Relaxed structures from a DFT study of a single Cu adatom on W(110) with Pt in a quarter of its top layer

They can include metastable forms and reference structures, such as a clean host or a free molecule. Learned potentials proposed many of the starting structures, and made any amorphous part.

A clean slab (Pt4W60), relaxed in r2SCAN+rVV10 with the first 32 atoms held:
64
Lattice="10.9521 0 0 -3.6507 10.3257 0 0 0 22.2" pbc="T T F"
W 0 0 2
W 2.738 0 2
W 5.476 0 2
W 8.214 0 2
W -0.913 2.581 2
W 1.825 2.581 2
W 4.563 2.581 2
W 7.301 2.581 2
W -1.825 5.163 2
W 0.913 5.163 2
W 3.651 5.163 2
W 6.389 5.163 2
W -2.738 7.744 2
W 0 7.744 2
W 2.738 7.744 2
W 5.476 7.744 2
W 0.913 1.291 4.236
W 3.651 1.291 4.236
W 6.389 1.291 4.236
W 9.127 1.291 4.236
W 0 3.872 4.236
W 2.738 3.872 4.236
W 5.476 3.872 4.236
W 8.214 3.872 4.236
W -0.913 6.454 4.236
W 1.825 6.454 4.236
W 4.563 6.454 4.236
W 7.301 6.454 4.236
W -1.825 9.035 4.236
W 0.913 9.035 4.236
W 3.651 9.035 4.236
W 6.389 9.035 4.236
W 2.704 0.024 6.506
W 8.181 0.024 6.506
W -0.879 2.558 6.506
W 1.845 2.609 6.452
W 4.597 2.558 6.506
W 7.321 2.609 6.452
W 3.631 5.135 6.452
W 9.107 5.135 6.452
W 0.879 5.187 6.506
W 6.355 5.187 6.506
W -2.704 7.721 6.506
W 2.772 7.721 6.506
W 0.02 7.772 6.452
W 5.496 7.772 6.452
W 1.806 10.298 6.452
W 7.282 10.298 6.452
Pt 0.913 1.291 8.633
W 3.651 1.291 8.64
Pt 6.389 1.291 8.633
W 9.127 1.291 8.64
W 0 3.872 8.64
W 2.738 3.872 8.594
W 5.476 3.872 8.64
W 8.214 3.872 8.594
Pt -0.913 6.454 8.633
W 1.825 6.454 8.64
Pt 4.563 6.454 8.633
W 7.301 6.454 8.64
W -1.825 9.035 8.64
W 0.913 9.035 8.594
W 3.651 9.035 8.64
W 6.389 9.035 8.594

A clean slab (Pt4W60), relaxed in PBEsol with the first 32 atoms held:
64
Lattice="10.9275 0 0 -3.6425 10.3025 0 0 0 22.1501" pbc="T T F"
W 0 0 1.995
W 2.732 0 1.995
W 5.464 0 1.995
W 8.196 0 1.995
W -0.911 2.576 1.995
W 1.821 2.576 1.995
W 4.553 2.576 1.995
W 7.285 2.576 1.995
W -1.821 5.151 1.995
W 0.911 5.151 1.995
W 3.642 5.151 1.995
W 6.374 5.151 1.995
W -2.732 7.727 1.995
W 0 7.727 1.995
W 2.732 7.727 1.995
W 5.464 7.727 1.995
W 0.911 1.288 4.226
W 3.643 1.288 4.226
W 6.374 1.288 4.226
W 9.106 1.288 4.226
W 0 3.863 4.226
W 2.732 3.863 4.226
W 5.464 3.863 4.226
W 8.196 3.863 4.226
W -0.911 6.439 4.226
W 1.821 6.439 4.226
W 4.553 6.439 4.226
W 7.285 6.439 4.226
W -1.821 9.015 4.226
W 0.911 9.015 4.226
W 3.643 9.015 4.226
W 6.374 9.015 4.226
W 1.841 2.603 6.436
W 7.304 2.603 6.436
W 3.623 5.124 6.436
W 9.087 5.124 6.436
W 0.019 7.754 6.436
W 5.483 7.754 6.436
W 1.802 10.275 6.436
W 7.266 10.275 6.436
W 2.7 0.023 6.487
W 8.164 0.023 6.487
W -0.879 2.553 6.487
W 4.585 2.553 6.487
W 0.879 5.174 6.487
W 6.342 5.174 6.487
W -2.7 7.704 6.487
W 2.764 7.704 6.487
Pt 0.911 1.288 8.614
W 3.643 1.288 8.612
Pt 6.374 1.288 8.614
W 9.106 1.288 8.612
W 0 3.863 8.612
W 2.732 3.863 8.576
W 5.464 3.863 8.612
W 8.196 3.863 8.576
Pt -0.911 6.439 8.614
W 1.821 6.439 8.612
Pt 4.553 6.439 8.614
W 7.285 6.439 8.612
W -1.821 9.015 8.612
W 0.911 9.015 8.576
W 3.643 9.015 8.612
W 6.374 9.015 8.576

A clean slab (Pt4W60), relaxed in RPBE with the first 32 atoms held:
64
Lattice="11.0765 0 0 -3.6922 10.443 0 0 0 22.4522" pbc="T T F"
W 0 0 2.023
W 2.769 0 2.023
W 5.538 0 2.023
W 8.307 0 2.023
W -0.923 2.611 2.023
W 1.846 2.611 2.023
W 4.615 2.611 2.023
W 7.384 2.611 2.023
W -1.846 5.222 2.023
W 0.923 5.222 2.023
W 3.692 5.222 2.023
W 6.461 5.222 2.023
W -2.769 7.832 2.023
W 0 7.832 2.023
W 2.769 7.832 2.023
W 5.538 7.832 2.023
W 0.923 1.305 4.284
W 3.692 1.305 4.284
W 6.461 1.305 4.284
W 9.23 1.305 4.284
W 0 3.916 4.284
W 2.769 3.916 4.284
W 5.538 3.916 4.284
W 8.307 3.916 4.284
W -0.923 6.527 4.284
W 1.846 6.527 4.284
W 4.615 6.527 4.284
W 7.384 6.527 4.284
W -1.846 9.138 4.284
W 0.923 9.138 4.284
W 3.692 9.138 4.284
W 6.461 9.138 4.284
W 1.865 2.637 6.529
W 7.403 2.637 6.529
W 3.674 5.195 6.529
W 9.212 5.195 6.529
W 0.018 7.858 6.529
W 5.557 7.858 6.529
W 1.828 10.417 6.529
W 7.366 10.417 6.529
W 2.736 0.024 6.577
W 8.274 0.024 6.577
W -0.889 2.587 6.577
W 4.649 2.587 6.577
W 0.889 5.245 6.577
W 6.428 5.245 6.577
W -2.736 7.809 6.577
W 2.803 7.809 6.577
W 3.692 1.305 8.721
W 9.23 1.305 8.721
W 0 3.916 8.721
W 2.769 3.916 8.691
W 5.538 3.916 8.721
W 8.307 3.916 8.691
W 1.846 6.527 8.721
W 7.384 6.527 8.721
W -1.846 9.138 8.721
W 0.923 9.138 8.691
W 3.692 9.138 8.721
W 6.461 9.138 8.691
Pt 0.923 1.305 8.762
Pt 6.461 1.305 8.762
Pt -0.923 6.527 8.762
Pt 4.615 6.527 8.762
